Relaxed structures: Al0.375Ga0.625N/In0.25Ga0.75N on Al0.0625Ga0.9375N(10−10)

Each layer is strained to the substrate's lattice, and an alloy is one quasirandom cell.

Bulk Al0.375Ga0.625N, strained in its (10-10) plane (6 Al, 10 Ga and 16 N atoms), relaxed in r2SCAN+rVV10:
32
Lattice="10.336 0 0 0 6.354 0 0 -3.177 5.4245" pbc="T T T"
N 0.62 1.55 0.93
Ga 3.863 1.584 0.91
N 5.819 1.59 0.914
Al 9.049 1.585 0.906
N 0.611 4.804 0.928
Ga 3.874 4.77 0.907
N 5.841 4.765 0.875
Al 9.037 4.77 0.9
Al 1.275 -0.002 1.804
N 3.192 -0.003 1.839
Ga 6.471 0 1.809
N 8.433 0.001 1.763
Ga 1.256 3.179 1.807
N 3.216 3.179 1.802
Ga 6.493 3.178 1.804
N 8.47 3.176 1.797
N 0.663 0.002 3.587
Al 3.869 0.003 3.611
N 5.789 0.037 3.64
Ga 9.043 0.005 3.619
N 5.851 3.142 3.64
N 0.589 3.174 3.63
Ga 3.885 3.174 3.618
Al 9.024 3.171 3.622
Ga 1.282 -1.593 4.519
N 3.251 -1.557 4.49
Ga 6.467 -1.582 4.515
N 8.436 -1.619 4.534
Ga 1.283 1.591 4.521
N 3.244 1.556 4.494
Al 6.465 1.584 4.518
N 8.38 1.619 4.534

A superlattice of the two layers (12 Al, 44 Ga, 8 In and 64 N atoms), relaxed in r2SCAN:
128
Lattice="10.336 0 0 0 6.354 0 0 0 22.4359" pbc="T T T"
N 0.586 1.534 0.908
Ga 3.848 1.567 0.9
N 5.817 1.612 0.866
Al 9.028 1.583 0.866
N 0.628 4.822 0.926
Ga 3.806 4.799 0.938
Al 9.076 4.774 0.889
N 5.746 4.77 1.062
N 8.412 0.001 1.734
Al 1.265 0.012 1.811
Ga 6.45 0.033 1.84
Ga 1.239 3.168 1.785
N 3.193 3.167 1.792
Ga 6.472 3.167 1.839
N 8.456 3.181 1.77
N 3.168 0.022 1.881
N 0.643 0.005 3.585
Al 3.857 0.012 3.635
Ga 9.027 0.007 3.607
N 0.575 3.174 3.614
Ga 3.868 3.172 3.618
Al 9.011 3.171 3.609
N 5.778 0.056 3.668
N 5.835 3.13 3.667
Ga 1.269 1.592 4.52
N 3.229 1.562 4.511
Al 6.456 1.589 4.544
N 8.371 1.621 4.53
N 8.425 4.735 4.526
Ga 1.27 4.764 4.512
N 3.241 4.798 4.497
Ga 6.453 4.772 4.518
Ga 3.864 1.593 6.347
N 5.832 1.59 6.315
Al 9.029 1.593 6.326
N 0.611 4.73 6.349
Ga 3.853 4.763 6.345
N 5.81 4.766 6.342
Al 9.04 4.762 6.329
N 0.6 1.624 6.35
Ga 1.241 0.002 7.245
N 3.203 0.003 7.247
Ga 6.487 0.001 7.226
N 8.469 -0.001 7.23
Al 1.266 3.175 7.215
Ga 6.462 3.178 7.245
N 8.423 3.178 7.189
N 3.183 3.175 7.271
N 0.651 3.175 8.982
Al 3.865 3.178 9.04
Ga 9.039 3.179 9.05
N 5.838 6.321 9.043
N 5.781 3.209 9.076
Al 9.023 6.348 9.064
N 0.588 6.351 9.086
Ga 3.877 6.35 9.067
Ga 1.286 1.611 9.943
N 3.252 1.635 9.939
Ga 6.451 1.578 9.947
Ga 1.286 4.739 9.94
N 3.241 4.716 9.935
Al 6.451 4.774 9.926
N 8.412 1.558 9.963
N 8.358 4.794 9.954
N 0.621 4.645 11.743
N 5.823 4.856 11.669
N 5.81 1.492 11.759
Ga 3.877 1.6 11.787
Ga 9.048 1.603 11.825
N 0.632 1.702 11.752
Ga 3.889 4.749 11.771
Ga 9.039 4.745 11.809
N 3.321 6.346 12.641
Ga 6.504 6.326 12.715
Ga 1.293 3.178 12.79
N 3.264 3.179 12.812
In 6.437 3.2 12.792
N 8.546 3.175 12.848
In 1.23 6.346 12.788
N 8.476 6.348 12.808
N 5.985 6.242 14.574
N 0.717 3.18 14.687
Ga 3.783 3.19 14.735
Ga 9.121 3.182 14.714
N 5.695 3.286 14.737
In 3.879 6.329 14.662
Ga 9.041 6.333 14.722
N 0.642 6.341 14.809
Ga 1.258 1.588 15.702
In 6.479 1.602 15.679
N 8.585 1.597 15.704
N 3.196 1.652 15.748
Ga 6.488 4.745 15.668
N 8.434 4.739 15.7
Ga 1.256 4.757 15.715
N 3.169 4.692 15.768
N 0.658 1.496 17.535
N 5.823 4.684 17.494
N 0.611 4.859 17.525
Ga 3.834 1.597 17.585
Ga 9.084 1.569 17.594
N 5.749 1.675 17.627
Ga 3.879 4.754 17.562
Ga 9.038 4.776 17.579
N 3.315 3.191 18.484
Ga 6.496 3.176 18.531
Ga 1.295 6.346 18.547
In 1.23 3.189 18.617
N 8.47 3.171 18.575
N 3.259 6.341 18.58
In 6.427 6.346 18.63
N 8.539 6.353 18.605
N 0.705 0.003 20.437
N 5.991 3.103 20.391
Ga 3.774 0.013 20.503
Ga 9.111 0.008 20.476
In 3.881 3.164 20.494
Ga 9.03 3.166 20.502
N 5.693 0.104 20.582
N 0.631 3.17 20.642
N 3.152 1.5 21.54
Ga 1.236 1.554 21.504
Ga 6.494 1.592 21.463
N 8.448 1.566 21.481
Ga 1.237 4.797 21.503
In 6.489 4.785 21.533
N 8.6 4.783 21.495
N 3.18 4.856 21.538
